Relaxed structures from a DFT study of these cases:
- tetrakis(dimethylamido)molybdenum adsorbed on amorphous HfO2 with 6.7 OH per nm²
- the reaction O-H* + Mo(NMe2)4 → O-Mo(NMe2)3* + HNMe2 (Mo(NMe2)4 = tetrakis(dimethylamido)molybdenum) on amorphous HfO2 with 6.7 OH per nm²
- the reaction Mo(NMe2)4 → MoC8H24N4(H)* (in which the surface's O-H bond parts, with what it took from the surface in brackets; Mo(NMe2)4 = tetrakis(dimethylamido)molybdenum) on amorphous HfO2 with 6.7 OH per nm²
- the reaction Mo(NMe2)4 → Mo(NMe2)3* + NMe2* (Mo(NMe2)4 = tetrakis(dimethylamido)molybdenum) on amorphous HfO2 with 6.7 OH per nm²

They can include metastable forms and reference structures, such as a clean host or a free molecule. Learned potentials proposed many of the starting structures, and made any amorphous part.

A slab (C8H38Hf28MoN4O63), relaxed in r2SCAN+rVV10 with the first 49 atoms held:
142
Lattice="11.0452 0 0 -0.3012 10.8186 0 0 0 35" pbc="T T F"
H 3.936 6.808 6
O 4.146 7.474 6.655
H 0.503 1.544 7.021
H 2.618 3.776 7.006
O 1.034 0.885 7.479
O 1.971 3.436 7.627
H 6.892 8.544 7.691
O 1.544 9.102 7.87
O 9.528 8.735 8.066
Hf 3.057 7.979 8.209
H 4.377 10.627 8.22
O 2.018 6.307 8.3
O 4.565 9.685 8.312
O 6.901 8.256 8.61
Hf -0.088 9.996 8.558
O 10.165 4.413 8.75
Hf 2.333 1.742 8.914
O 4.261 1.958 8.916
Hf 1.026 4.792 8.981
H 6.879 6.044 8.958
O 9.872 0.572 9.287
O 6.962 5.309 9.578
O 7.57 2.533 9.751
Hf 8.725 8.243 9.782
O 1.72 0.124 9.932
Hf 5.617 9.168 10.042
O 1.548 3.061 10.13
Hf 8.717 4.309 10.109
O 3.958 7.954 10.117
Hf 5.618 2.347 10.356
O 9.403 6.454 10.39
O 10.53 9.066 10.431
O 5.564 0.263 10.567
Hf 8.797 1.012 10.78
O 7.66 9.826 10.836
O 0.983 5.385 10.872
O 5.046 4.194 10.951
O 6.887 7.56 10.973
O 9.74 2.813 11.216
Hf 6.206 5.764 11.69
O 1.466 8.172 11.661
Hf 0.732 10.249 11.7
Hf -0.152 6.857 11.828
Hf 0.517 3.438 11.92
O 7.726 4.499 11.956
O 4.279 2.08 12.061
O 6.846 1.814 12.203
Hf 3.387 7.977 12.179
O 5.192 9.052 12.168
O 9.952 0.163 12.266
O 0.975 1.471 12.338
O 4.186 6.121 12.325
O 2.795 10.172 12.546
Hf 5.165 0.304 12.623
O 10.288 5.034 12.579
Hf 4.019 4.014 12.778
O 9.402 8.111 12.791
Hf 7.381 8.662 12.772
O 2.082 3.819 13.129
O 6.794 6.846 13.507
O 6.702 10.449 13.491
Hf 7.498 3.15 13.595
O 5.784 4.247 13.596
O 0.457 9.918 13.725
O 0.4 6.875 13.895
Hf 10.78 1.064 13.98
O -0.085 3.163 14.218
O 8.857 1.735 14.256
O 3.058 8.122 14.261
O 4.44 0.142 14.515
Hf 10.246 5.184 14.558
Hf 10.183 8.6 14.732
Hf 2.258 10.067 14.738
O 8.296 4.725 14.796
H 5.783 4.935 14.825
O 3.202 5.167 14.858
O 7.927 8.749 14.902
Hf 7.907 0.147 15.13
O 1.553 1.231 15.076
O 6.577 1.903 15.12
Hf 1.838 3.305 15.119
O 3.884 2.863 15.227
Hf 2.013 6.794 15.441
O 9.622 10.525 15.388
Hf 7.455 6.683 15.491
O 9.495 6.865 15.579
O 0.765 5.059 15.818
O 5.833 5.371 15.763
O 1 8.618 15.846
Hf 4.909 1.349 16.048
H 5.258 7.553 16.634
Hf 4.132 4.714 16.672
O 3.088 10.708 16.689
O 6.187 10.692 16.66
H 6.067 9.734 16.833
O 6.169 7.783 16.876
O 3.147 6.458 17.069
O 2.348 3.603 17.21
H 7.095 4.005 17.219
H 2.728 0.043 17.369
H 8.84 3.928 17.354
H 1.663 4.206 17.525
H 8.308 8.981 17.45
O 4.951 2.766 17.619
H 10.129 5.706 17.606
C 7.937 4.359 17.802
N 8.016 5.829 17.765
H 5.732 2.909 18.159
C 9.371 6.16 18.251
H 9.551 7.231 18.255
O 5.277 5.299 18.391
H 4.02 7.426 18.375
H 7.966 10.423 18.428
C 8.327 9.388 18.46
H 4.92 9.699 18.484
H 7.871 3.988 18.838
H 9.374 9.418 18.795
Mo 6.609 6.906 18.913
H 5.048 4.755 19.15
N 4.504 7.767 19.229
H 3.322 9.524 19.228
H 9.524 5.768 19.264
C 4.374 9.231 19.297
N 7.535 8.564 19.359
H 3.639 6.102 20.171
H 4.775 9.584 20.247
C 3.755 7.169 20.343
H 2.755 7.61 20.412
H 7.017 10.227 20.557
N 6.98 6.086 20.655
C 7.467 9.229 20.655
H 5.229 4.91 20.905
H 8.838 7.04 20.959
H 8.47 9.375 21.08
H 6.746 4.083 21.319
C 6.219 5.047 21.335
H 4.284 7.336 21.283
C 8.201 6.299 21.433
H 6.872 8.646 21.358
H 8.77 5.365 21.532
H 6.069 5.308 22.391
H 7.959 6.635 22.451

A slab (C8H38Hf28MoN4O63), relaxed in r2SCAN+rVV10 with the first 49 atoms held:
142
Lattice="11.0452 0 0 -0.3012 10.8186 0 0 0 35" pbc="T T F"
H 3.936 6.808 6
O 4.146 7.474 6.655
H 0.503 1.544 7.021
H 2.618 3.776 7.006
O 1.034 0.885 7.479
O 1.971 3.436 7.627
H 6.892 8.544 7.691
O 1.544 9.102 7.87
O 9.528 8.735 8.066
Hf 3.057 7.979 8.209
H 4.377 10.627 8.22
O 2.018 6.307 8.3
O 4.565 9.685 8.312
O 6.901 8.256 8.61
Hf -0.088 9.996 8.558
O 10.165 4.413 8.75
Hf 2.333 1.742 8.914
O 4.261 1.958 8.916
Hf 1.026 4.792 8.981
H 6.879 6.044 8.958
O 9.872 0.572 9.287
O 6.962 5.309 9.578
O 7.57 2.533 9.751
Hf 8.725 8.243 9.782
O 1.72 0.124 9.932
Hf 5.617 9.168 10.042
O 1.548 3.061 10.13
Hf 8.717 4.309 10.109
O 3.958 7.954 10.117
Hf 5.618 2.347 10.356
O 9.403 6.454 10.39
O 10.53 9.066 10.431
O 5.564 0.263 10.567
Hf 8.797 1.012 10.78
O 7.66 9.826 10.836
O 0.983 5.385 10.872
O 5.046 4.194 10.951
O 6.887 7.56 10.973
O 9.74 2.813 11.216
Hf 6.206 5.764 11.69
O 1.466 8.172 11.661
Hf 0.732 10.249 11.7
Hf -0.152 6.857 11.828
Hf 0.517 3.438 11.92
O 7.726 4.499 11.956
O 4.279 2.08 12.061
O 6.846 1.814 12.203
Hf 3.387 7.977 12.179
O 5.192 9.052 12.168
O 9.953 0.163 12.265
O 0.976 1.471 12.337
O 4.187 6.121 12.325
O 2.795 10.172 12.547
Hf 5.165 0.304 12.622
O 10.288 5.034 12.579
Hf 4.019 4.014 12.778
O 9.402 8.111 12.791
Hf 7.381 8.662 12.772
O 2.082 3.819 13.129
O 6.794 6.846 13.508
O 6.702 10.449 13.49
Hf 7.498 3.151 13.595
O 5.784 4.248 13.596
O 0.457 9.917 13.725
O 0.4 6.875 13.895
Hf 10.78 1.064 13.98
O -0.085 3.163 14.218
O 8.857 1.734 14.252
O 3.058 8.122 14.261
O 4.44 0.143 14.515
Hf 10.246 5.184 14.558
Hf 10.184 8.6 14.732
Hf 2.258 10.067 14.738
O 8.296 4.725 14.796
H 5.784 4.937 14.825
O 3.202 5.167 14.858
O 7.927 8.749 14.902
Hf 7.907 0.148 15.129
O 1.554 1.231 15.075
O 6.579 1.904 15.121
Hf 1.838 3.306 15.119
O 3.885 2.863 15.228
Hf 2.013 6.794 15.441
O 9.622 10.525 15.388
Hf 7.455 6.684 15.491
O 9.495 6.865 15.579
O 0.765 5.059 15.817
O 5.833 5.372 15.762
O 1.001 8.618 15.846
Hf 4.91 1.349 16.049
H 5.257 7.553 16.632
Hf 4.132 4.713 16.672
O 3.088 10.709 16.689
O 6.186 10.69 16.658
H 6.067 9.732 16.83
O 6.167 7.785 16.875
O 3.146 6.456 17.069
O 2.348 3.603 17.21
H 7.099 4.008 17.223
H 2.729 0.042 17.37
H 8.844 3.935 17.359
H 8.304 8.989 17.446
H 1.663 4.206 17.526
O 4.951 2.765 17.621
H 10.13 5.715 17.612
C 7.94 4.365 17.806
N 8.016 5.835 17.766
H 5.731 2.908 18.163
C 9.37 6.171 18.253
H 9.548 7.242 18.251
O 5.281 5.299 18.389
H 4.017 7.416 18.377
H 7.957 10.432 18.421
C 8.32 9.397 18.455
H 4.903 9.692 18.47
H 7.874 3.997 18.843
H 9.366 9.43 18.793
Mo 6.608 6.91 18.913
H 5.044 4.762 19.15
N 4.501 7.763 19.228
H 3.309 9.513 19.22
H 9.521 5.785 19.268
C 4.363 9.226 19.288
N 7.528 8.574 19.354
H 3.647 6.098 20.183
H 4.765 9.588 20.234
C 3.757 7.167 20.347
H 2.754 7.603 20.415
H 7 10.238 20.543
C 7.452 9.243 20.647
N 6.985 6.097 20.656
H 5.244 4.904 20.904
H 8.834 7.066 20.961
H 8.453 9.394 21.076
H 6.768 4.092 21.319
C 6.232 5.051 21.335
H 4.286 7.343 21.286
C 8.202 6.322 21.437
H 6.857 8.66 21.35
H 8.778 5.393 21.54
H 6.078 5.31 22.392
H 7.955 6.66 22.454

A slab (C8H38Hf28MoN4O63), relaxed in r2SCAN+rVV10 with the first 49 atoms held:
142
Lattice="11.0452 0 0 -0.3012 10.8186 0 0 0 35" pbc="T T F"
H 3.936 6.808 6
O 4.146 7.474 6.655
H 0.503 1.544 7.021
H 2.618 3.776 7.006
O 1.034 0.885 7.479
O 1.971 3.436 7.627
H 6.892 8.544 7.691
O 1.544 9.102 7.87
O 9.528 8.735 8.066
Hf 3.057 7.979 8.209
H 4.377 10.627 8.22
O 2.018 6.307 8.3
O 4.565 9.685 8.312
O 6.901 8.256 8.61
Hf -0.088 9.996 8.558
O 10.165 4.413 8.75
Hf 2.333 1.742 8.914
O 4.261 1.958 8.916
Hf 1.026 4.792 8.981
H 6.879 6.044 8.958
O 9.872 0.572 9.287
O 6.962 5.309 9.578
O 7.57 2.533 9.751
Hf 8.725 8.243 9.782
O 1.72 0.124 9.932
Hf 5.617 9.168 10.042
O 1.548 3.061 10.13
Hf 8.717 4.309 10.109
O 3.958 7.954 10.117
Hf 5.618 2.347 10.356
O 9.403 6.454 10.39
O 10.53 9.066 10.431
O 5.564 0.263 10.567
Hf 8.797 1.012 10.78
O 7.66 9.826 10.836
O 0.983 5.385 10.872
O 5.046 4.194 10.951
O 6.887 7.56 10.973
O 9.74 2.813 11.216
Hf 6.206 5.764 11.69
O 1.466 8.172 11.661
Hf 0.732 10.249 11.7
Hf -0.152 6.857 11.828
Hf 0.517 3.438 11.92
O 7.726 4.499 11.956
O 4.279 2.08 12.061
O 6.846 1.814 12.203
Hf 3.387 7.977 12.179
O 5.192 9.052 12.168
O 9.964 0.166 12.247
O 0.992 1.479 12.338
O 4.178 6.115 12.337
O 2.786 10.161 12.541
Hf 5.199 0.302 12.641
O 10.285 5.044 12.583
Hf 4.036 3.984 12.787
O 9.389 8.096 12.796
Hf 7.362 8.728 12.781
O 2.084 3.922 13.151
O 6.727 6.896 13.482
Hf 7.488 3.122 13.601
O 5.795 4.267 13.6
O 6.684 10.474 13.579
O 0.44 9.892 13.717
O 0.38 6.87 13.917
Hf 10.77 1.054 13.963
O -0.079 3.153 14.172
O 3.005 8.114 14.25
O 8.853 1.72 14.267
O 4.374 0.184 14.494
Hf 10.219 5.146 14.564
Hf 10.128 8.578 14.733
Hf 2.23 10.075 14.731
O 8.285 4.675 14.814
H 5.819 4.802 14.934
O 7.94 8.748 14.887
O 3.202 5.256 15.022
O 1.547 1.231 15.063
O 6.543 1.923 15.122
O 3.884 2.894 15.141
Hf 1.846 3.307 15.116
Hf 7.956 0.18 15.297
Hf 7.411 6.666 15.376
Hf 1.903 6.815 15.371
O 9.654 10.491 15.354
O 9.449 6.81 15.615
O 0.736 5.029 15.806
O 5.902 5.22 15.871
O 0.976 8.622 15.867
Hf 4.88 1.348 16.02
H 10.175 2.645 16.541
O 6.05 10.648 16.615
O 3.07 10.695 16.689
Hf 4.149 4.706 16.767
H 5.92 9.729 16.902
H 10.814 1.052 17.008
H 7.422 2.959 16.981
O 6.603 7.568 16.975
O 2.327 3.564 17.221
O 2.907 6.455 17.189
C 10.126 1.845 17.293
N 8.749 1.33 17.382
H 2.452 10.759 17.421
H 1.634 4.161 17.532
H 6.028 7.035 17.548
H 10.283 8.382 17.546
O 4.813 2.747 17.651
C 7.886 2.437 17.822
H 3.106 6.905 18.013
H 8.547 8.367 17.997
H 10.455 2.283 18.248
H 0.664 9.997 18.306
H 7.047 2.052 18.426
H 4.175 2.618 18.361
H 8.446 3.169 18.414
C 9.565 8.516 18.362
O 4.877 5.536 18.48
H 5.575 5.056 18.932
N 9.719 9.835 18.96
H 9.787 7.729 19.098
H 4.718 9.899 19.082
Mo 8.616 0.282 19.178
H 5.635 0.733 19.182
C 0.08 10.114 19.23
H 0.504 0.307 19.618
N 6.746 10.062 19.642
C 5.385 10.566 19.648
H 6.232 8.021 19.787
H 0.485 9.403 19.963
C 6.811 8.78 20.331
H 7.841 8.435 20.401
H 7.874 2.917 20.502
H 4.987 10.644 20.671
N 9.097 1.23 20.815
C 8.439 2.433 21.298
H 6.398 8.851 21.347
H 9.923 10.45 21.596
H 9.175 3.157 21.675
C 9.752 0.555 21.929
H 7.747 2.213 22.125
H 10.525 1.198 22.373
H 9.038 0.308 22.728

A slab (C8H38Hf28MoN4O63), relaxed in r2SCAN+rVV10 with the first 49 atoms held:
142
Lattice="11.0452 0 0 -0.3012 10.8186 0 0 0 35" pbc="T T F"
H 3.936 6.808 6
O 4.146 7.474 6.655
H 0.503 1.544 7.021
H 2.618 3.776 7.006
O 1.034 0.885 7.479
O 1.971 3.436 7.627
H 6.892 8.544 7.691
O 1.544 9.102 7.87
O 9.528 8.735 8.066
Hf 3.057 7.979 8.209
H 4.377 10.627 8.22
O 2.018 6.307 8.3
O 4.565 9.685 8.312
O 6.901 8.256 8.61
Hf -0.088 9.996 8.558
O 10.165 4.413 8.75
Hf 2.333 1.742 8.914
O 4.261 1.958 8.916
Hf 1.026 4.792 8.981
H 6.879 6.044 8.958
O 9.872 0.572 9.287
O 6.962 5.309 9.578
O 7.57 2.533 9.751
Hf 8.725 8.243 9.782
O 1.72 0.124 9.932
Hf 5.617 9.168 10.042
O 1.548 3.061 10.13
Hf 8.717 4.309 10.109
O 3.958 7.954 10.117
Hf 5.618 2.347 10.356
O 9.403 6.454 10.39
O 10.53 9.066 10.431
O 5.564 0.263 10.567
Hf 8.797 1.012 10.78
O 7.66 9.826 10.836
O 0.983 5.385 10.872
O 5.046 4.194 10.951
O 6.887 7.56 10.973
O 9.74 2.813 11.216
Hf 6.206 5.764 11.69
O 1.466 8.172 11.661
Hf 0.732 10.249 11.7
Hf -0.152 6.857 11.828
Hf 0.517 3.438 11.92
O 7.726 4.499 11.956
O 4.279 2.08 12.061
O 6.846 1.814 12.203
Hf 3.387 7.977 12.179
O 5.192 9.052 12.168
O 9.961 0.173 12.259
O 0.99 1.483 12.341
O 4.173 6.116 12.335
Hf 5.166 0.302 12.64
O 10.286 5.04 12.585
O 2.792 10.186 12.554
Hf 4.032 3.984 12.789
O 9.404 8.104 12.805
Hf 7.378 8.687 12.753
O 2.079 3.934 13.154
O 6.747 6.88 13.472
O 6.707 10.456 13.493
Hf 7.478 3.135 13.6
O 5.79 4.282 13.597
O 0.447 9.909 13.726
O 0.393 6.865 13.906
Hf 10.782 1.068 13.983
O -0.072 3.157 14.2
O 3.019 8.113 14.242
O 8.856 1.737 14.286
O 4.463 0.087 14.541
Hf 10.232 5.146 14.568
O 8.283 4.714 14.817
Hf 10.155 8.609 14.751
Hf 2.25 10.086 14.754
H 5.738 4.949 14.89
O 7.915 8.746 14.88
O 6.531 1.874 15.024
O 1.55 1.23 15.073
O 3.881 2.841 15.102
Hf 1.863 3.327 15.135
O 3.205 5.23 15.051
Hf 7.904 0.141 15.156
Hf 7.462 6.676 15.389
Hf 1.915 6.802 15.353
O 9.618 10.524 15.378
O 9.496 6.842 15.603
O 0.742 5.032 15.815
O 5.831 5.39 15.81
O 1 8.633 15.846
Hf 4.892 1.389 16.027
O 6.555 0.042 16.749
O 3.082 10.76 16.699
Hf 4.178 4.768 16.847
O 2.399 3.56 17.21
O 2.87 6.485 17.196
O 6.841 7.403 17.186
H 6.23 10.037 17.259
H 2.751 0.079 17.411
O 5.048 2.88 17.518
H 6.191 6.772 17.541
H 1.703 4.094 17.611
H 8.906 5.838 17.596
H 10.46 9.708 17.593
H 4.875 8.654 17.733
H 7.562 4.72 17.996
H 2.976 7.033 17.976
H 10.152 8.015 18.011
H 9.043 0.621 18.281
H 5.585 3.002 18.305
C 8.432 5.269 18.394
C 10.041 9.044 18.359
O 4.984 5.462 18.507
N 8.643 9.35 18.593
H 9.165 4.518 18.725
C 4.609 8.816 18.778
H 3.559 8.496 18.916
H 5.112 6.276 19.032
H 4.59 9.901 18.972
C 8.472 10.711 19.061
H 7.728 0.085 19.33
H 10.652 9.169 19.27
N 8.095 6.139 19.504
Mo 7.522 8.01 19.495
N 5.502 8.111 19.672
H 9.399 0.104 19.943
H 6.955 4.649 20.483
C 7.797 5.33 20.68
H 3.956 7.365 20.91
H 8.663 4.715 20.965
C 4.873 7.97 20.982
H 9.772 7.248 21.28
N 8.063 8.465 21.306
H 4.581 8.939 21.415
H 7.533 5.959 21.529
H 6.602 9.942 21.63
H 5.548 7.477 21.681
C 9.305 8.004 21.912
H 10.018 8.828 22.057
C 7.45 9.486 22.141
H 8.164 10.281 22.398
H 9.121 7.564 22.904
H 7.086 9.063 23.09

A slab (C8H38Hf28MoN4O63), relaxed in r2SCAN+rVV10 with the first 49 atoms held:
142
Lattice="11.0452 0 0 -0.3012 10.8186 0 0 0 35" pbc="T T F"
H 3.936 6.808 6
O 4.146 7.474 6.655
H 0.503 1.544 7.021
H 2.618 3.776 7.006
O 1.034 0.885 7.479
O 1.971 3.436 7.627
H 6.892 8.544 7.691
O 1.544 9.102 7.87
O 9.528 8.735 8.066
Hf 3.057 7.979 8.209
H 4.377 10.627 8.22
O 2.018 6.307 8.3
O 4.565 9.685 8.312
O 6.901 8.256 8.61
Hf -0.088 9.996 8.558
O 10.165 4.413 8.75
Hf 2.333 1.742 8.914
O 4.261 1.958 8.916
Hf 1.026 4.792 8.981
H 6.879 6.044 8.958
O 9.872 0.572 9.287
O 6.962 5.309 9.578
O 7.57 2.533 9.751
Hf 8.725 8.243 9.782
O 1.72 0.124 9.932
Hf 5.617 9.168 10.042
O 1.548 3.061 10.13
Hf 8.717 4.309 10.109
O 3.958 7.954 10.117
Hf 5.618 2.347 10.356
O 9.403 6.454 10.39
O 10.53 9.066 10.431
O 5.564 0.263 10.567
Hf 8.797 1.012 10.78
O 7.66 9.826 10.836
O 0.983 5.385 10.872
O 5.046 4.194 10.951
O 6.887 7.56 10.973
O 9.74 2.813 11.216
Hf 6.206 5.764 11.69
O 1.466 8.172 11.661
Hf 0.732 10.249 11.7
Hf -0.152 6.857 11.828
Hf 0.517 3.438 11.92
O 7.726 4.499 11.956
O 4.279 2.08 12.061
O 6.846 1.814 12.203
Hf 3.387 7.977 12.179
O 5.192 9.052 12.168
O 9.962 0.167 12.259
O 0.982 1.479 12.336
O 4.177 6.117 12.328
O 2.791 10.17 12.545
Hf 5.182 0.306 12.624
O 10.291 5.041 12.587
Hf 4.018 4.003 12.759
O 9.407 8.107 12.795
Hf 7.377 8.649 12.78
O 2.082 3.851 13.145
O 6.786 6.845 13.51
O 6.705 10.443 13.492
Hf 7.49 3.15 13.606
O 5.77 4.251 13.593
O 0.451 9.916 13.725
O 0.421 6.874 13.904
Hf 10.781 1.07 13.979
O 8.856 1.736 14.246
O -0.084 3.166 14.223
O 3.037 8.113 14.26
O 4.428 0.157 14.501
Hf 10.22 5.175 14.568
Hf 10.163 8.613 14.735
Hf 2.25 10.088 14.732
O 8.284 4.709 14.803
H 5.775 4.944 14.82
O 3.167 5.188 14.946
O 7.938 8.759 14.903
Hf 7.91 0.147 15.132
O 1.559 1.24 15.059
O 6.568 1.891 15.096
Hf 1.83 3.324 15.136
O 3.888 2.871 15.259
Hf 1.944 6.814 15.404
O 9.626 10.536 15.388
Hf 7.44 6.697 15.542
O 9.491 6.868 15.56
O 0.738 5.071 15.83
O 5.823 5.359 15.769
O 0.993 8.624 15.859
Hf 4.923 1.317 16.059
H 5.191 7.628 16.55
O 6.179 10.681 16.641
Hf 4.173 4.621 16.675
O 3.081 10.709 16.657
O 6.104 7.829 16.802
H 6.065 9.722 16.837
O 3.142 6.488 17.133
O 2.329 3.621 17.229
H 7.051 4.036 17.274
H 8.799 4.006 17.393
H 2.496 10.737 17.417
H 8.298 9.024 17.513
O 4.969 2.742 17.584
H 1.646 4.219 17.556
H 10.064 5.782 17.692
N 7.941 5.915 17.717
C 7.889 4.447 17.823
H 3.568 7.001 17.91
H 9.451 7.343 18.215
H 4.648 9.573 18.243
H 5.513 2.961 18.344
C 9.265 6.274 18.259
O 5.159 5.222 18.437
H 7.937 10.491 18.446
C 8.245 9.44 18.519
H 7.832 4.129 18.875
Mo 6.43 6.996 18.924
H 3.058 9.263 18.944
H 9.259 9.431 18.945
H 4.497 5.293 19.133
C 4.141 9.126 19.091
N 4.462 7.713 19.204
H 9.357 5.946 19.301
N 7.333 8.669 19.346
H 4.414 9.687 19.997
H 2.673 7.368 20.282
C 3.757 7.203 20.373
H 6.676 10.372 20.411
H 3.908 6.132 20.531
H 5.528 4.544 20.602
N 6.905 6.152 20.626
C 7.126 9.389 20.599
H 8.601 7.349 21.012
H 8.076 9.568 21.124
C 6.289 4.984 21.24
H 4.084 7.697 21.302
H 6.465 8.824 21.257
H 7.038 4.207 21.446
C 8.056 6.518 21.449
H 8.746 5.67 21.559
H 5.832 5.249 22.203
H 7.731 6.796 22.461

A slab (C8H38Hf28MoN4O63), relaxed in r2SCAN+rVV10 with the first 49 atoms held:
142
Lattice="11.0452 0 0 -0.3012 10.8186 0 0 0 35" pbc="T T F"
H 3.936 6.808 6
O 4.146 7.474 6.655
H 0.503 1.544 7.021
H 2.618 3.776 7.006
O 1.034 0.885 7.479
O 1.971 3.436 7.627
H 6.892 8.544 7.691
O 1.544 9.102 7.87
O 9.528 8.735 8.066
Hf 3.057 7.979 8.209
H 4.377 10.627 8.22
O 2.018 6.307 8.3
O 4.565 9.685 8.312
O 6.901 8.256 8.61
Hf -0.088 9.996 8.558
O 10.165 4.413 8.75
Hf 2.333 1.742 8.914
O 4.261 1.958 8.916
Hf 1.026 4.792 8.981
H 6.879 6.044 8.958
O 9.872 0.572 9.287
O 6.962 5.309 9.578
O 7.57 2.533 9.751
Hf 8.725 8.243 9.782
O 1.72 0.124 9.932
Hf 5.617 9.168 10.042
O 1.548 3.061 10.13
Hf 8.717 4.309 10.109
O 3.958 7.954 10.117
Hf 5.618 2.347 10.356
O 9.403 6.454 10.39
O 10.53 9.066 10.431
O 5.564 0.263 10.567
Hf 8.797 1.012 10.78
O 7.66 9.826 10.836
O 0.983 5.385 10.872
O 5.046 4.194 10.951
O 6.887 7.56 10.973
O 9.74 2.813 11.216
Hf 6.206 5.764 11.69
O 1.466 8.172 11.661
Hf 0.732 10.249 11.7
Hf -0.152 6.857 11.828
Hf 0.517 3.438 11.92
O 7.726 4.499 11.956
O 4.279 2.08 12.061
O 6.846 1.814 12.203
Hf 3.387 7.977 12.179
O 5.192 9.052 12.168
O 9.966 0.163 12.256
O 0.985 1.48 12.34
O 4.173 6.114 12.332
O 2.797 10.181 12.549
Hf 5.15 0.299 12.632
O 10.296 5.04 12.594
Hf 7.379 8.698 12.747
Hf 4.028 3.999 12.778
O 9.403 8.094 12.79
O 2.087 3.885 13.162
O 6.731 6.886 13.468
O 6.687 10.461 13.492
Hf 7.487 3.129 13.601
O 5.783 4.252 13.602
O 0.452 9.907 13.729
O 0.39 6.879 13.916
Hf 10.793 1.065 13.986
O 8.861 1.721 14.241
O -0.069 3.157 14.222
O 3.015 8.114 14.241
O 4.437 0.143 14.532
Hf 10.232 5.156 14.579
Hf 10.154 8.598 14.744
O 8.287 4.697 14.805
O 7.938 8.763 14.838
Hf 2.248 10.088 14.762
H 5.809 4.85 14.922
O 3.205 5.211 15.023
Hf 7.912 0.137 15.141
O 1.568 1.23 15.076
O 6.574 1.88 15.103
O 3.91 2.87 15.242
Hf 1.857 3.338 15.168
Hf 7.423 6.685 15.375
Hf 1.93 6.807 15.379
O 9.628 10.519 15.387
O 9.46 6.839 15.615
O 0.754 5.061 15.811
O 5.894 5.288 15.845
O 0.992 8.626 15.863
Hf 4.919 1.347 16.068
H 9.449 3.047 16.549
O 3.111 10.697 16.71
O 6.242 10.72 16.713
Hf 4.189 4.686 16.801
O 6.671 7.609 16.983
H 6.136 9.797 17.01
O 2.4 3.551 17.223
O 3.012 6.49 17.158
H 9.675 1.473 17.333
C 9.896 2.55 17.423
H -0.062 2.651 17.382
H 2.498 10.78 17.447
O 5.007 2.796 17.613
H 6.077 7.102 17.557
H 10.493 7.152 17.753
H 7.497 3.558 17.856
H 1.779 3.86 17.909
H 3.208 6.965 17.97
H 5.51 2.807 18.428
H 0.838 6.247 18.375
O 4.961 5.533 18.482
H 7.604 1.943 18.579
C 7.938 2.988 18.689
N 9.388 3.071 18.675
C -0.031 6.838 18.664
H 5.727 5.176 18.937
H 8.381 7.085 18.972
H 0.322 7.747 19.174
H 2.517 2.099 19.377
H 0.806 1.635 19.466
N 10.157 6.061 19.541
H 7.55 3.373 19.639
C 1.582 2.244 19.934
N 1.19 3.652 19.917
Mo 10.352 4.182 19.944
C 8.937 6.785 19.872
H 3.163 4.428 19.982
H 9.169 7.701 20.434
C 2.22 4.476 20.544
H 8.288 6.167 20.497
H 1.899 5.519 20.568
H 1.741 1.882 20.96
H 9.103 1.859 21.315
H 2.43 4.15 21.574
N 9.634 3.847 21.711
C 9.152 2.551 22.157
H 10.139 5.741 22.452
H 8.146 2.636 22.593
C 9.755 4.786 22.813
H 9.803 2.115 22.928
H 8.777 4.966 23.282
H 10.429 4.414 23.598
